Relaxed point defects in AgCuHgSiSe4 (I-4)

Each is one defect in a periodic cell, named by the atoms that it adds and removes. Nearby atoms may have rearranged, and its site needn't be the most stable one. Unless it was free, the lattice is the bulk crystal's, which may come from another functional.

One interstitial Br atom (Ag6BrCu6Hg6Se24Si6, charge -1), loosely relaxed in r2SCAN:
49
Lattice="2.9323 -8.797 -5.6034 2.9323 8.797 -5.6034 8.797 -2.9323 5.6034" pbc="T T T"
Hg 5.249 -2.06 -7.71
Se 4.36 1.255 -7.153
Se 7.656 -1.282 -6.913
Se 3.745 -5.166 -6.187
Cu 5.808 -0.133 -5.807
Cu 5.952 -5.825 -5.695
Ag 8.667 2.848 -5.677
Ag 9.013 -3.108 -5.554
Ag 2.953 2.741 -5.566
Se 5.055 4.134 -4.566
Se 12.753 -4.12 -4.331
Se 7.084 1.328 -4.268
Se 4.766 -7.516 -4.202
Se 7.118 -4.323 -4.248
Se 4.663 -1.527 -4.179
Se 10.462 -1.386 -4.241
Br 2.16 4.41 -3.383
Hg 2.993 -5.786 -3.046
Si 5.942 2.868 -3.011
Si 5.924 -2.939 -2.865
Si 11.639 -2.777 -2.899
Si 5.942 -8.864 -2.834
Hg 8.819 -5.905 -2.811
Si 11.657 2.913 -2.831
Hg 8.752 5.777 -2.79
Hg 2.875 -0.01 -2.728
Hg 8.771 0.039 -2.732
Se 10.202 -10.074 -1.541
Se 4.518 -4.114 -1.513
Se 10.293 -4.005 -1.459
Se 4.48 1.785 -1.532
Se 7.278 3.977 -1.488
Se 7.264 -7.597 -1.428
Se 1.292 -1.735 -1.397
Se 7.212 -1.737 -1.382
Se 10.379 1.7 -1.364
Ag 11.845 -5.676 -0.28
Cu 3.021 -2.811 -0.169
Cu 8.865 -8.748 -0.063
Ag 11.703 -11.618 -0.041
Cu 8.678 -2.977 0.028
Ag 5.836 0.107 -0.035
Cu 8.789 2.881 0.031
Se 9.977 -7.122 1.335
Se 7.497 -4.589 1.344
Se 4.182 -1.402 1.34
Se 9.898 -1.504 1.445
Se 7.595 1.358 1.446
Si 8.897 0.056 2.908

One interstitial Br atom (Ag6BrCu6Hg6Se24Si6, charge +1), relaxed in r2SCAN:
49
Lattice="2.9323 -8.797 -5.6034 2.9323 8.797 -5.6034 8.797 -2.9323 5.6034" pbc="T T T"
Br 4.401 -2.936 -8.384
Hg 7.249 -2.947 -8.331
Se 4.244 1.255 -7.068
Se 7.499 -0.903 -6.91
Se 4.102 -4.952 -6.773
Cu 5.972 -5.891 -5.655
Ag 8.731 -2.926 -5.658
Cu 11.636 0.008 -5.67
Cu 5.671 0.059 -5.599
Ag 8.755 2.912 -5.602
Se 12.711 -4.006 -4.48
Se 4.726 4.041 -4.408
Se 4.708 -7.364 -4.222
Se 7.066 -4.32 -4.227
Se 4.632 -1.602 -4.245
Se 10.369 -1.452 -4.229
Se 7.102 1.418 -4.232
Si 11.601 -2.801 -2.867
Si 5.886 2.764 -2.877
Hg 8.774 5.782 -2.889
Si 5.968 -8.672 -2.834
Hg 2.953 -5.839 -2.807
Hg 8.907 -5.783 -2.841
Si 5.858 -2.95 -2.837
Hg 2.878 -0.119 -2.799
Si 11.647 2.891 -2.792
Hg 8.759 -0.026 -2.656
Se 7.328 -7.463 -1.463
Se 4.458 1.649 -1.476
Se 7.126 4.113 -1.491
Se 10.189 -10.094 -1.409
Se 4.484 -4.129 -1.42
Se 10.387 -4.1 -1.403
Se 1.32 -1.795 -1.378
Se 7.197 -1.785 -1.37
Se 10.242 1.798 -1.339
Ag 11.497 -0.083 -0.065
Ag 0.1 0.08 -0.051
Cu 8.795 -2.963 -0.048
Cu 2.912 -2.943 -0.038
Ag 5.843 -0.013 0.005
Cu 8.626 3.003 -0.05
Ag 11.595 -5.936 0.172
Se 7.591 -4.522 1.365
Se 4.084 -1.384 1.388
Se 7.578 1.329 1.387
Se 9.866 -7.337 1.457
Se 9.918 -1.471 1.455
Si 8.671 -0.125 2.828

One interstitial Br atom (Ag6BrCu6Hg6Se24Si6, atomic moments summing to 0.7 μB), loosely relaxed in r2SCAN:
49
Lattice="2.9323 -8.797 -5.6034 2.9323 8.797 -5.6034 8.797 -2.9323 5.6034" pbc="T T T"
Hg 5.806 -3.151 -8.349
Si 8.625 -0.203 -8.272
Se 4.234 -4.799 -6.992
Se 4.395 1.289 -6.952
Se 7.222 -1.416 -6.925
Se 9.678 0.82 -6.515
Cu 5.819 -5.889 -5.56
Cu 5.839 -0.019 -5.57
Cu 11.721 -0.048 -5.586
Cu 5.757 5.834 -5.58
Ag 8.635 3.036 -5.528
Ag 8.731 -3.009 -5.422
Se 13.057 -4.282 -4.156
Se 4.594 -1.536 -4.185
Se 4.628 4.206 -4.201
Se 4.683 -7.505 -4.12
Se 6.922 -4.352 -4.122
Se 10.586 -1.597 -4.143
Se 7.035 1.489 -4.119
Hg 9.876 -5.153 -3.896
Br 8.482 -7.137 -2.856
Hg 3.004 -5.85 -2.808
Si 5.817 -2.914 -2.829
Si 5.808 2.855 -2.77
Si 11.87 -2.879 -2.736
Hg 3 -0.104 -2.66
Hg 8.825 -0.054 -2.693
Se 10.292 -9.978 -1.504
Se 10.447 -4.101 -1.451
Se 7.205 4.182 -1.47
Se 4.414 -4.07 -1.393
Se 1.316 -1.763 -1.358
Se 7.163 -1.725 -1.381
Se 10.374 1.799 -1.447
Se 4.465 1.724 -1.302
Cu 8.819 -2.938 -0.154
Ag 11.718 -11.605 -0.068
Ag 11.736 -5.872 -0.034
Ag 11.607 -0.038 0.02
Cu 8.839 3.112 -0.042
Ag 5.729 -0.036 0.186
Se 8.109 0.96 0.871
Se 7.659 -4.528 1.296
Se 10.019 -7.283 1.355
Se 10.112 -1.653 1.446
Se 4.01 -1.514 1.508
Si 8.845 -5.883 2.733
Hg 5.969 -2.998 2.698
Si 8.889 -0.156 2.68
